Relaxed structures: P2/c MgWO4(110) on Ia-3 In2O3(110)

2 cells of MgWO4(110) on 1 of In2O3(110), with [1-11] along [1-1-1]; the film is strained by +3.4% and −2.0% in the plane and +0.0% along its normal. The learned potential PET-MAD placed the film on the substrate, for up to three pairs of terminations. DFT then relaxed up to 6 Å on each side of the interface, with the rest of the substrate held and the rest of the film rigid, and the same atoms of each slab alone.

The interface (48 In, 24 Mg, 168 O and 24 W atoms), relaxed in r2SCAN+rVV10:
264
Lattice="8.7904 0 0 -2.9301 8.2877 0 0 0 56" pbc="T T F"
O 5.238 4.043 6.71
O 7.971 2.082 6.768
O 3.271 1.745 6.94
O 2.665 6.654 6.939
In 1.256 2.319 7.008
In -1.455 4.167 7.13
In 1.458 8.286 7.122
O 0.714 4.318 7.222
O -2.014 6.248 7.242
In 4.649 6.015 7.299
In 4.574 2.972 8.451
O 0.418 7.234 8.636
O 5.415 0.959 8.695
O 0.979 1.196 8.732
In 1.666 5.467 8.712
In 7.533 1.316 8.786
O 3.728 4.884 8.941
O 4.901 7.501 8.934
O 6.699 3.355 9.017
In -1.678 7.342 9.032
O 0.862 4.142 10.231
O 3.621 2.295 10.291
In 4.191 0.141 10.368
O 6.532 5.861 10.535
In 1.471 2.06 10.629
In 4.378 6.213 10.595
O 2.234 6.554 10.63
In -1.255 3.996 10.844
O 8.112 1.843 10.863
O -0.832 8.263 10.916
In 1.661 5.041 12.136
O 5.007 0.755 12.217
O 5.007 7.531 12.213
O 3.887 4.938 12.277
In 4.199 2.83 12.377
In -1.662 6.974 12.377
O 1.973 2.9 12.537
O 6.29 3.239 12.477
O -0.429 5.159 12.54
In 7.129 1.175 12.617
O -0.69 8.175 13.848
O 1.973 6.181 13.912
In 4.199 6.355 13.93
O -0.429 2.224 14.107
In 4.395 0 14.171
In -1.465 4.144 14.171
O 6.29 6.064 14.235
In 1.661 1.933 14.412
O 3.887 2.107 14.431
O 6.55 0.113 14.494
In -1.269 7.113 15.725
O 6.29 3.129 15.802
O 3.887 5.387 15.806
O -0.429 5.049 15.866
In 7.522 1.314 15.966
In 1.661 5.458 15.966
O 0.853 0.757 16.129
O 1.973 3.35 16.065
O 0.853 7.533 16.125
In 4.199 3.247 16.206
O 3.783 8.286 17.436
In 7.129 4.283 17.519
O -2.24 6.439 17.5
O 3.62 1.735 17.696
In 1.465 2.072 17.76
O -0.69 2.408 17.824
In 4.395 6.216 17.76
O 2.24 5.992 18.019
In 1.661 8.149 18
O 5.007 4.146 18.083
In 7.522 0.897 19.314
O 2.077 3.387 19.391
O -0.853 4.899 19.394
O 0.957 0.794 19.454
In 4.199 2.83 19.554
In -1.662 6.974 19.554
O 5.431 1.015 19.718
O 4.903 7.044 19.714
O 0.429 7.383 19.654
In 1.269 5.319 19.795
O 5.17 4.031 21.025
O 7.833 2.037 21.089
In 1.269 2.211 21.108
In 4.395 0 21.348
In -1.465 4.144 21.348
O 2.501 6.368 21.285
O 3.36 1.92 21.412
In 4.592 6.077 21.589
O -1.973 6.25 21.608
O 0.69 4.257 21.672
In 4.597 2.968 22.9
O 5.432 0.918 23.02
O 0.985 1.207 22.962
O 0.414 7.292 23.005
In 7.522 1.315 23.123
In 1.669 5.453 23.129
O 4.895 7.501 23.241
O 6.729 3.396 23.306
O 3.79 4.891 23.274
In -1.667 7.386 23.389
O 0.895 4.116 24.596
In 4.213 0.135 24.692
O 3.617 2.268 24.68
In 1.487 2.084 24.88
O 6.516 5.916 24.851
In 4.384 6.22 24.914
O 2.256 6.548 24.929
O 8.158 1.785 25.135
In -1.237 4.029 25.159
O 2.071 0.037 25.405
O 5.13 0.701 26.486
O 3.91 4.846 26.457
In 1.707 5.119 26.48
In 4.305 2.771 26.719
O -0.35 5.308 26.721
In -1.722 6.952 26.739
O 6.386 3.178 26.77
O 4.893 7.393 26.804
In 7.157 1.135 26.885
O 1.946 2.95 26.913
O 2.576 6.472 27.994
O -0.195 2.258 28.068
O 6.17 5.604 28.095
O 3.392 1.487 28.22
Mg -1.308 4.069 28.273
W 4.353 5.896 28.374
Mg 1.677 8.214 28.366
W 1.573 1.851 28.493
O 1.229 0.059 28.661
O 6.244 0.909 28.995
O 4.04 4.245 28.955
O 0.37 4.87 29.129
O 4.629 6.832 29.892
O 1.766 2.674 30.049
O 6.693 3.345 30.109
O 0.819 7.462 30.102
Mg -2.366 7.714 30.612
W 6.521 1.544 30.654
W 0.667 5.653 30.661
Mg 3.529 3.596 30.767
O 8.269 1.182 30.865
O 4.451 1.81 30.919
O 2.408 5.338 30.938
O -1.426 5.961 30.907
O 5.872 0.024 31.667
O 2.055 0.597 31.676
O -0.001 4.167 31.741
O 4.997 4.775 31.71
Mg 0.876 2.341 31.922
Mg 3.829 6.502 31.885
W 3.803 0.309 31.961
W 6.752 4.47 31.955
O 6.575 2.631 32.465
O 0.713 6.795 32.497
O 2.642 3.26 32.618
O 5.58 7.437 32.599
O 4.106 0.976 33.592
O -1.754 5.12 33.592
O 0.222 1.64 33.712
O 3.152 5.784 33.712
W 2.97 3.97 34.223
W 5.9 8.114 34.223
Mg 5.876 1.923 34.281
Mg 0.016 6.066 34.281
O 6.779 0.119 34.499
O 4.707 3.626 34.483
O 0.919 4.263 34.499
O -1.153 7.77 34.483
O 2.326 2.475 35.278
O 7.33 3.11 35.295
O 5.256 6.619 35.278
O 1.47 7.254 35.295
Mg 3.23 0.67 35.497
Mg 6.16 4.814 35.497
W 0.278 2.768 35.557
W 3.208 6.912 35.557
O 0.091 0.954 36.065
O 3.022 5.098 36.065
O 4.997 1.615 36.189
O -0.863 5.759 36.189
O 0.604 3.426 37.186
O 3.534 7.57 37.186
O 5.51 4.09 37.306
O -0.35 8.234 37.306
W 5.328 2.276 37.817
W -0.533 6.42 37.817
Mg 8.234 0.229 37.875
Mg 2.374 4.372 37.875
O 7.065 1.932 38.077
O 3.277 2.569 38.093
O 1.205 6.075 38.077
O 6.207 6.712 38.093
O 4.684 0.781 38.872
O 0.898 1.416 38.889
O -1.176 4.925 38.872
O 3.828 5.56 38.889
Mg -0.272 3.12 39.091
Mg 2.658 7.264 39.091
W 2.636 1.074 39.151
W 5.566 5.218 39.151
O 5.38 3.404 39.659
O -0.481 7.548 39.659
O 1.495 4.065 39.783
O 4.425 8.209 39.783
O 2.962 1.732 40.78
O 5.892 5.876 40.78
O 7.868 2.396 40.9
O 2.008 6.539 40.9
W 7.686 0.582 41.411
W 1.825 4.726 41.411
Mg 4.732 2.678 41.469
Mg -1.128 6.822 41.469
O 0.633 0.237 41.671
O 5.635 0.874 41.687
O 3.563 4.381 41.671
O -0.225 5.018 41.687
O 1.182 3.23 42.466
O 6.186 3.865 42.483
O 4.112 7.374 42.466
O 0.326 8.009 42.483
Mg 2.086 1.425 42.685
W -0.867 3.524 42.745
Mg 5.016 5.569 42.685
W 2.064 7.667 42.745
O 7.737 1.71 43.253
O 1.877 5.853 43.253
O 3.853 2.371 43.377
O -2.007 6.515 43.377
O 5.335 0.075 44.352
O -0.526 4.219 44.352
O 1.399 0.71 44.509
O 4.329 4.854 44.509
W 4.149 3.045 45.002
W -1.711 7.189 45.002
Mg 7.083 1.017 45.079
Mg 1.223 5.16 45.079
O 5.904 2.763 45.252
O 2.11 3.346 45.328
O 0.044 6.907 45.252
O 5.04 7.49 45.328
O 3.525 1.534 46.044
O 6.455 5.678 46.044
O -0.258 2.152 46.073
O 2.672 6.296 46.073
Mg -1.371 3.914 46.221
Mg 1.559 8.058 46.221
W 1.481 1.815 46.368
W 4.411 5.959 46.368
O 6.131 0.782 46.943
O 4.192 4.141 46.912
O 0.271 4.926 46.943
O -1.668 8.285 46.912
O 1.802 2.4 47.996
O 4.732 6.543 47.996
O 7.069 3.251 48.06
O 1.209 7.395 48.06
W 6.406 1.681 48.47
W 0.545 5.825 48.47
Mg 3.322 3.477 48.624
Mg -2.538 7.621 48.624
O 4.824 2.139 49.21
O -1.037 6.283 49.21
O 7.707 0.743 49.286
O 1.847 4.887 49.286

The strained slab of P2/c MgWO4(110) alone (24 Mg, 96 O and 24 W atoms), relaxed in r2SCAN+rVV10:
144
Lattice="8.7904 0 0 -2.9301 8.2877 0 0 0 35.84" pbc="T T F"
O 0.252 2.621 7.095
O 3.183 6.765 7.095
O 3.128 1.239 7.178
O 6.058 5.383 7.178
Mg -1.238 4.03 7.768
Mg 1.692 8.173 7.768
W 1.546 1.686 7.927
W 4.476 5.83 7.927
O 0.89 0.115 8.348
O 3.821 4.259 8.348
O 6.142 0.957 8.419
O 0.282 5.101 8.419
O 1.817 2.583 9.455
O 6.68 3.369 9.5
O 4.747 6.727 9.455
O 0.82 7.513 9.5
W 6.469 1.546 10.047
W 0.609 5.689 10.047
Mg 3.457 3.593 10.18
Mg -2.403 7.737 10.181
O 8.211 1.215 10.325
O 2.351 5.358 10.325
O 4.415 1.831 10.359
O -1.445 5.974 10.359
O 5.845 0.021 11.086
O -0.016 4.165 11.086
O 2.039 0.597 11.157
O 4.969 4.74 11.157
Mg 0.863 2.348 11.327
Mg 3.793 6.491 11.327
W 3.796 0.324 11.399
W 6.726 4.468 11.399
O 6.555 2.652 11.893
O 0.695 6.795 11.893
O 2.615 3.285 12.054
O 5.545 7.429 12.054
O 4.094 0.99 13.029
O -1.766 5.134 13.029
O 0.21 1.654 13.149
O 3.14 5.798 13.149
Mg 5.864 1.936 13.717
W 2.958 3.984 13.659
Mg 0.004 6.08 13.717
W 5.888 8.128 13.659
O 6.768 0.133 13.935
O 4.695 3.639 13.919
O 0.907 4.276 13.935
O -1.165 7.783 13.919
O 2.314 2.489 14.714
O 7.318 3.123 14.732
O 5.244 6.632 14.714
O 1.458 7.267 14.732
Mg 3.218 0.683 14.934
Mg 6.148 4.827 14.934
W 0.266 2.782 14.993
W 3.196 6.926 14.993
O 0.079 0.968 15.502
O 3.01 5.112 15.502
O 4.985 1.629 15.626
O -0.875 5.773 15.626
O 0.592 3.439 16.623
O 3.522 7.583 16.623
O 5.498 4.103 16.743
O -0.362 8.247 16.743
Mg 8.222 0.242 17.311
W 5.316 2.29 17.253
Mg 2.362 4.386 17.311
W -0.545 6.433 17.253
O 7.053 1.945 17.513
O 3.265 2.582 17.529
O 1.193 6.089 17.513
O 6.196 6.726 17.529
O 4.672 0.794 18.308
O 0.886 1.429 18.326
O -1.188 4.938 18.308
O 3.816 5.573 18.326
Mg -0.284 3.133 18.527
Mg 2.646 7.277 18.527
W 2.624 1.087 18.587
W 5.554 5.231 18.587
O 5.368 3.417 19.095
O -0.493 7.561 19.095
O 1.483 4.079 19.22
O 4.413 8.222 19.22
O 2.95 1.745 20.217
O 5.88 5.889 20.217
O 7.856 2.409 20.337
O 1.996 6.553 20.337
W 7.674 0.595 20.847
W 1.813 4.739 20.847
Mg 4.72 2.692 20.905
Mg -1.14 6.835 20.905
O 0.621 0.251 21.107
O 5.623 0.888 21.123
O 3.551 4.395 21.107
O -0.237 5.032 21.123
O 1.17 3.244 21.902
O 6.174 3.879 21.92
O 4.1 7.388 21.902
O 0.314 8.023 21.92
Mg 2.074 1.439 22.121
Mg 5.004 5.583 22.121
W -0.878 3.537 22.181
W 2.052 7.681 22.181
O 7.726 1.723 22.689
O 1.865 5.867 22.689
O 3.841 2.384 22.814
O -2.019 6.528 22.814
O 5.323 0.089 23.788
O -0.538 4.233 23.788
O 1.387 0.724 23.946
O 4.317 4.868 23.946
W 4.137 3.058 24.439
W -1.723 7.202 24.439
Mg 7.071 1.03 24.516
Mg 1.211 5.174 24.516
O 5.892 2.776 24.689
O 0.032 6.92 24.689
O 2.098 3.359 24.765
O 5.029 7.503 24.765
O 3.513 1.547 25.48
O -0.27 2.165 25.51
O 6.443 5.691 25.48
O 2.66 6.309 25.51
Mg -1.383 3.928 25.658
Mg 1.547 8.072 25.658
W 1.469 1.829 25.804
W 4.399 5.973 25.804
O 1.25 0.011 26.349
O 4.18 4.155 26.349
O 6.119 0.795 26.379
O 0.259 4.939 26.379
O 1.79 2.413 27.432
O 4.72 6.557 27.432
O 7.057 3.264 27.497
O 1.197 7.408 27.497
W 6.394 1.695 27.907
W 0.534 5.838 27.907
Mg 3.31 3.49 28.061
Mg -2.55 7.634 28.061
O 4.812 2.152 28.646
O -1.048 6.296 28.646
O 7.695 0.757 28.723
O 1.835 4.901 28.723

The interface (48 In, 24 Mg, 168 O and 24 W atoms), relaxed in r2SCAN+rVV10:
264
Lattice="8.7904 0 0 -2.9301 8.2877 0 0 0 56" pbc="T T F"
O 0.902 1.306 6.806
O 0.32 7.02 6.798
O 5.418 1.057 6.906
In 4.798 3.086 7.022
O 3.664 4.838 6.976
In 7.545 1.299 7.106
O 6.845 3.385 7.052
In 1.691 5.518 7.072
O 5 7.516 7.096
In -1.684 7.495 7.244
In 4.213 0.156 8.422
O 0.865 4.147 8.386
O 3.604 2.319 8.543
In 1.469 2.082 8.72
O 6.551 5.867 8.674
In 4.423 6.233 8.662
O 2.29 6.598 8.818
In -1.246 4.022 8.97
O 2.134 0.012 9.073
O -0.659 1.901 9.104
In 1.678 5.042 10.307
O 5.002 0.757 10.362
O 3.889 4.952 10.382
O 5.015 7.529 10.367
In -1.663 6.976 10.532
In 4.196 2.835 10.57
O 6.278 3.258 10.634
O 1.969 2.919 10.697
O -0.416 5.165 10.683
In 7.112 1.171 10.793
O -0.69 8.175 11.996
O 1.973 6.181 12.06
In 4.199 6.355 12.079
In 4.395 0 12.32
O -0.429 2.224 12.256
In -1.465 4.144 12.32
O 6.29 6.064 12.383
O 6.55 0.113 12.643
In 1.661 1.933 12.56
O 3.887 2.107 12.579
In -1.269 7.113 13.873
O 6.29 3.129 13.95
O -0.429 5.049 14.014
O 3.887 5.387 13.954
In 7.522 1.314 14.114
In 1.661 5.458 14.114
O 1.973 3.35 14.214
O 0.853 0.757 14.278
O 0.853 7.533 14.274
In 4.199 3.247 14.355
O -2.24 6.439 15.649
O 3.783 8.286 15.585
In 7.129 4.283 15.668
O 3.62 1.735 15.845
In 1.465 2.072 15.908
In 4.395 6.216 15.908
O -0.69 2.408 15.972
In 1.661 8.149 16.149
O 5.007 4.146 16.232
O 2.24 5.992 16.168
In 7.522 0.897 17.462
O 2.077 3.387 17.539
O -0.853 4.899 17.543
O 0.957 0.794 17.603
In 4.199 2.83 17.703
In -1.662 6.974 17.703
O 0.429 7.383 17.802
O 5.431 1.015 17.866
In 1.269 5.319 17.943
O 4.903 7.044 17.863
O 7.833 2.037 19.237
O 5.17 4.031 19.174
In 1.269 2.211 19.256
O 2.501 6.368 19.433
In 4.395 0 19.497
In -1.465 4.144 19.497
O 3.36 1.92 19.561
In 4.592 6.077 19.738
O 0.69 4.257 19.82
O -1.973 6.25 19.757
O 0.957 1.243 21.132
In 4.592 2.969 21.051
O 0.429 7.272 21.128
O 5.431 0.905 21.192
In 7.522 1.314 21.291
In 1.661 5.458 21.291
O 4.903 7.494 21.391
O 6.713 3.389 21.451
O 3.783 4.901 21.455
In -1.661 7.391 21.532
O 0.868 4.137 22.745
In 4.192 0.141 22.845
O 3.614 2.308 22.833
O 6.584 5.857 23
In 1.466 2.075 23.064
In 4.419 6.214 23.073
O 2.242 6.559 23.167
O 8.098 1.866 23.337
In -1.266 3.996 23.326
O 2.08 0.01 23.393
In 1.662 5.044 24.625
O 5.116 7.506 24.632
O 5.009 0.773 24.705
O 3.831 4.922 24.749
In 4.165 2.814 24.887
In -1.595 6.944 24.876
O 1.857 2.881 25.048
O 6.279 3.244 25.023
O -0.389 5.109 25.016
In 7.127 1.145 25.051
O -0.501 8.023 26.326
In 4.311 6.215 26.422
O 1.985 6.131 26.624
In 4.494 0.088 26.742
In -1.394 4.142 26.698
O 6.349 5.973 26.718
O 3.723 8.19 26.705
In 1.62 1.744 26.825
O -0.613 2.177 26.793
O 3.731 2.109 26.872
O 3.608 4.734 27.85
O -0.02 5.34 27.949
O 0.569 0.406 28.051
Mg -1.244 7.043 28.068
O 5.912 1.629 28.247
W 1.78 5.033 28.286
W 7.535 0.813 28.431
Mg 4.581 3.064 28.389
O 1.523 3.258 28.584
O 6.376 4.084 28.826
O 0.602 8.089 28.863
O 4.287 7.45 29.007
O 2.001 5.825 29.855
O 7.931 1.711 29.954
O -1.919 6.47 30.008
O 3.838 2.291 30.052
W 3.761 0.463 30.516
W 6.701 4.66 30.489
Mg 0.843 2.592 30.566
O -0.34 4.325 30.742
Mg 3.725 6.709 30.706
O 5.495 0.199 30.846
O 1.722 0.775 30.822
O 4.633 4.912 30.793
O 6.044 3.136 31.535
O 2.263 3.759 31.604
O 0.207 7.259 31.564
O 5.19 7.889 31.669
Mg 6.982 1.361 31.788
Mg 1.079 5.452 31.807
W 4.015 3.414 31.886
W -1.854 7.574 31.874
O 3.843 1.616 32.401
O -2.015 5.747 32.36
O -0.052 2.279 32.517
O 2.841 6.391 32.527
O 4.327 4.103 33.502
O -1.533 8.247 33.502
O 6.303 0.623 33.622
O 0.443 4.767 33.622
W 0.26 2.953 34.132
W 3.191 7.097 34.132
Mg 3.167 0.906 34.191
Mg 6.097 5.049 34.191
O 1.998 2.609 34.392
O 7 3.246 34.408
O 4.928 6.753 34.392
O 1.14 7.389 34.408
O -0.384 1.458 35.187
O 4.621 2.093 35.205
O 2.547 5.602 35.187
O -1.239 6.237 35.205
Mg 3.451 3.797 35.407
Mg -2.409 7.941 35.407
W 6.359 1.751 35.467
W 0.499 5.895 35.467
O 0.312 4.081 35.974
O 3.242 8.225 35.974
O 2.288 0.598 36.099
O 5.218 4.742 36.099
O 6.685 2.409 37.096
O 0.825 6.553 37.096
O 2.801 3.073 37.216
O 5.731 7.217 37.216
W 2.618 1.259 37.726
W 5.548 5.403 37.726
Mg -0.335 3.355 37.784
Mg 2.595 7.499 37.784
O 4.356 0.914 37.986
O 0.568 1.551 38.002
O -1.504 5.058 37.986
O 3.498 5.695 38.002
O 6.979 0.399 38.799
O 4.905 3.908 38.781
O 1.119 4.542 38.799
O -0.956 8.051 38.781
Mg 5.809 2.102 39.001
Mg -0.051 6.246 39.001
W 8.717 0.057 39.06
W 2.857 4.201 39.06
O 2.67 2.387 39.569
O 5.6 6.53 39.569
O 7.576 3.048 39.693
O 1.716 7.192 39.693
O 0.253 0.715 40.69
O 3.183 4.858 40.69
O 5.159 1.378 40.81
O -0.701 5.522 40.81
W -0.884 3.708 41.32
W 2.046 7.852 41.32
Mg 2.023 1.661 41.378
Mg 4.953 5.805 41.378
O 0.854 3.364 41.58
O 5.856 4.001 41.596
O 3.784 7.508 41.58
O -0.004 8.145 41.596
O 7.263 2.213 42.375
O 3.477 2.848 42.393
O 1.402 6.357 42.375
O -2.384 6.992 42.393
Mg 8.167 0.408 42.594
Mg 2.307 4.552 42.594
W 5.215 2.506 42.654
W -0.646 6.65 42.654
O 5.028 0.692 43.163
O -0.832 4.836 43.163
O 1.144 1.354 43.287
O 4.074 5.497 43.287
O 5.555 3.202 44.261
O -0.305 7.346 44.261
O 1.62 3.837 44.419
O 4.55 7.981 44.419
W 1.44 2.028 44.912
W 4.37 6.172 44.912
Mg 4.374 -0.001 44.989
Mg 7.304 4.143 44.989
O 3.195 1.746 45.162
O -0.599 2.329 45.238
O 6.125 5.889 45.162
O 2.331 6.473 45.238
O 0.816 0.517 45.954
O 5.823 1.135 45.983
O 3.746 4.66 45.954
O -0.038 5.279 45.983
Mg 4.71 2.897 46.131
Mg -1.15 7.041 46.131
W 7.562 0.798 46.277
W 1.702 4.942 46.277
O 1.483 3.124 46.822
O 4.413 7.268 46.822
O 6.352 3.909 46.852
O 0.491 8.053 46.852
O 7.883 1.382 47.905
O 2.022 5.526 47.905
O 4.36 2.234 47.969
O -1.5 6.378 47.969
W 3.696 0.664 48.38
W 6.627 4.808 48.38
Mg 0.613 2.46 48.534
Mg 3.543 6.604 48.534
O 2.115 1.122 49.119
O 5.045 5.266 49.119
O -0.863 3.87 49.196
O 2.067 8.014 49.196

The interface (48 In, 24 Mg, 168 O and 24 W atoms), relaxed in r2SCAN+rVV10:
264
Lattice="8.7904 0 0 -2.9301 8.2877 0 0 0 57.6" pbc="T T F"
O 0.902 1.306 7.017
O 0.32 7.02 7.009
O 5.418 1.057 7.117
In 4.798 3.086 7.233
O 3.664 4.838 7.187
In 7.545 1.299 7.317
O 6.845 3.385 7.263
In 1.691 5.518 7.283
O 5 7.516 7.307
In -1.684 7.495 7.455
In 4.213 0.156 8.634
O 0.865 4.147 8.598
O 3.604 2.319 8.754
In 1.469 2.082 8.932
O 6.551 5.867 8.886
In 4.423 6.233 8.874
O 2.29 6.598 9.029
In -1.246 4.022 9.181
O 2.134 0.012 9.284
O -0.659 1.901 9.315
In 1.678 5.042 10.518
O 5.002 0.757 10.574
O 3.889 4.952 10.593
O 5.015 7.529 10.578
In -1.663 6.976 10.744
In 4.196 2.835 10.781
O 6.278 3.258 10.846
O 1.969 2.919 10.908
O -0.416 5.165 10.895
In 7.112 1.171 11.005
O -0.69 8.175 12.208
O 1.973 6.181 12.271
In 4.199 6.355 12.29
In 4.395 0 12.531
O -0.429 2.224 12.467
In -1.465 4.144 12.531
O 6.29 6.064 12.595
In 1.661 1.933 12.772
O 3.887 2.107 12.791
O 6.55 0.113 12.854
In -1.269 7.113 14.085
O 6.29 3.129 14.162
O -0.429 5.049 14.226
O 3.887 5.387 14.166
In 7.522 1.314 14.325
In 1.661 5.458 14.325
O 1.973 3.35 14.425
O 0.853 0.757 14.489
O 0.853 7.533 14.485
In 4.199 3.247 14.566
O 3.783 8.286 15.796
In 7.129 4.283 15.879
O -2.24 6.439 15.86
O 3.62 1.735 16.056
In 1.465 2.072 16.12
In 4.395 6.216 16.12
O -0.69 2.408 16.183
O 5.007 4.146 16.443
O 2.24 5.992 16.379
In 1.661 8.149 16.36
In 7.522 0.897 17.674
O 0.957 0.794 17.814
O 2.077 3.387 17.751
O -0.853 4.899 17.754
In 4.199 2.83 17.914
In -1.662 6.974 17.914
O 0.429 7.383 18.014
O 5.431 1.015 18.078
O 4.903 7.044 18.074
In 1.269 5.319 18.155
O 7.833 2.037 19.449
O 5.17 4.031 19.385
In 1.269 2.211 19.468
O 2.501 6.368 19.645
In 4.395 0 19.708
In -1.465 4.144 19.708
O 3.36 1.92 19.772
In 4.592 6.077 19.949
O 0.69 4.257 20.032
O -1.973 6.25 19.968
O 0.957 1.243 21.343
In 4.592 2.969 21.262
O 0.429 7.272 21.339
O 5.431 0.905 21.403
In 7.522 1.314 21.503
In 1.661 5.458 21.503
O 4.903 7.494 21.602
O 6.713 3.389 21.663
O 3.783 4.901 21.666
In -1.661 7.391 21.743
O 0.889 4.139 22.971
In 4.18 0.152 23.051
O 3.627 2.3 23.05
In 1.479 2.074 23.273
O 6.537 5.864 23.25
In 4.395 6.232 23.317
O 2.244 6.578 23.374
In -1.231 3.997 23.492
O -0.892 8.282 23.533
O 8.12 1.844 23.595
O 5.069 0.812 24.89
In 1.724 5.065 24.887
O 3.891 4.931 24.97
O 4.992 7.537 25.042
In 4.184 2.831 25.136
O 6.281 3.204 25.14
In -1.653 6.952 25.08
O -0.35 5.154 25.191
O 1.982 2.9 25.252
In 7.15 1.183 25.428
O -0.44 8.27 26.109
In -1.459 4.153 26.685
O 2.071 6.15 26.74
In 4.229 6.292 26.75
In 1.508 8.191 26.7
O 6.31 5.87 26.765
In 1.573 1.715 26.927
O -0.486 2.363 26.95
O 6.436 0.187 27.33
O 3.767 1.978 27.3
O 4.425 4.22 27.829
O -1.968 8.161 27.967
O 1.918 2.599 28.883
W 3.749 3.144 29.04
O 4.877 6.677 28.978
Mg 6.61 0.698 29.212
O -1.167 5.801 29.5
W -2.222 7.331 29.455
O 4.749 1.698 29.618
O 2.712 4.935 29.685
Mg 0.759 5.157 29.791
O -0.288 0.877 29.894
O 4.918 4.302 30.37
O 2.885 7.51 30.415
O 1.993 0.179 30.453
O -0.008 3.497 30.519
W 3.932 6.008 30.731
W 0.995 1.981 30.806
Mg 3.99 0.147 30.853
Mg 6.842 4.13 30.882
O 2.648 2.687 31.257
O 5.595 6.836 31.293
O 6.593 2.159 31.483
O 0.716 6.306 31.453
O 0.487 1.502 32.449
O 3.412 5.594 32.394
O 4.435 0.863 32.606
O -1.425 5.007 32.587
W 6.12 1.61 33.088
Mg 3.133 3.629 33.073
W 0.239 5.769 33.102
Mg -2.751 7.797 33.101
O 6.971 0.04 33.3
O 1.115 4.215 33.303
O 5.138 3.464 33.364
O -0.733 7.597 33.366
O 7.302 2.712 34.139
O 1.442 6.856 34.139
O 2.511 1.926 34.157
O 5.441 6.07 34.157
W 3.413 0.402 34.418
Mg 0.515 2.461 34.358
W 6.343 4.545 34.418
Mg 3.445 6.605 34.358
O 5.061 1.182 34.926
O -0.799 5.326 34.926
O 0.212 0.48 35.05
O 3.143 4.624 35.05
O 5.832 4.019 36.047
O -0.029 8.162 36.047
O 0.981 3.316 36.168
O 3.911 7.459 36.168
Mg 5.529 2.034 36.736
W 2.63 4.092 36.678
Mg -0.331 6.178 36.736
W 5.56 8.236 36.678
O 3.534 2.569 36.938
O -2.326 6.713 36.938
O 7.531 1.784 36.954
O 1.671 5.928 36.954
O 0.895 1.054 37.733
O 3.825 5.198 37.733
O 4.894 0.268 37.751
O -0.966 4.412 37.751
Mg 2.898 0.803 37.952
W -0.064 2.887 38.012
Mg 5.828 4.947 37.952
W 2.866 7.031 38.012
O 1.584 3.667 38.52
O 4.514 7.811 38.52
O 5.526 2.966 38.645
O -0.334 7.109 38.645
O -0.576 2.36 39.642
O 2.355 6.504 39.642
O 3.364 1.657 39.762
O 6.294 5.801 39.762
Mg 7.913 0.376 40.33
W 5.013 2.434 40.272
Mg 2.052 4.52 40.33
W -0.847 6.578 40.272
O 1.124 0.126 40.548
O 5.917 0.91 40.532
O 4.054 4.269 40.548
O 0.057 5.054 40.532
O 1.417 2.753 41.345
O 6.208 3.539 41.327
O 4.348 6.897 41.345
O 0.348 7.683 41.327
Mg -0.579 3.288 41.546
Mg 2.351 7.432 41.546
W 2.319 1.229 41.606
W 5.249 5.372 41.606
O 3.967 2.009 42.114
O -1.893 6.153 42.114
O 7.909 1.307 42.238
O 2.049 5.451 42.238
O 1.808 0.702 43.235
O 4.738 4.846 43.235
O -0.113 4.143 43.356
O 2.817 8.286 43.356
W 7.396 0.775 43.866
Mg 4.436 2.861 43.924
W 1.536 4.919 43.866
Mg -1.425 7.005 43.924
O 6.437 2.611 44.142
O 2.44 3.396 44.126
O 0.577 6.755 44.142
O 5.37 7.54 44.126
O -0.189 1.875 44.907
O 2.741 6.019 44.907
O 3.846 1.118 44.952
O 6.776 5.261 44.952
Mg 1.826 1.655 45.174
W -1.157 3.704 45.173
Mg 4.756 5.799 45.174
W 1.774 7.848 45.173
O 6.366 0.328 45.682
O 0.506 4.472 45.682
O 4.474 3.874 45.898
O -1.386 8.018 45.898
O 7.136 3.17 46.811
O 1.276 7.314 46.811
O 2.321 2.602 46.905
O 5.251 6.746 46.905
Mg 6.834 1.099 47.455
W 3.867 3.393 47.525
Mg 0.974 5.243 47.455
W -1.993 7.537 47.525
O 4.944 1.91 47.833
O -0.916 6.054 47.833
O -0.005 0.989 47.884
O 2.926 5.133 47.884
Mg 4.183 0.203 48.442
Mg 7.113 4.347 48.442
O 2.215 0.342 48.611
O 0.248 3.692 48.643
O 5.145 4.485 48.611
O 3.178 7.835 48.643
W 1.226 2.135 49.034
W 4.156 6.278 49.034
O 2.882 2.83 49.327
O 5.812 6.974 49.327
O 0.637 1.755 50.575
O 3.567 5.899 50.575
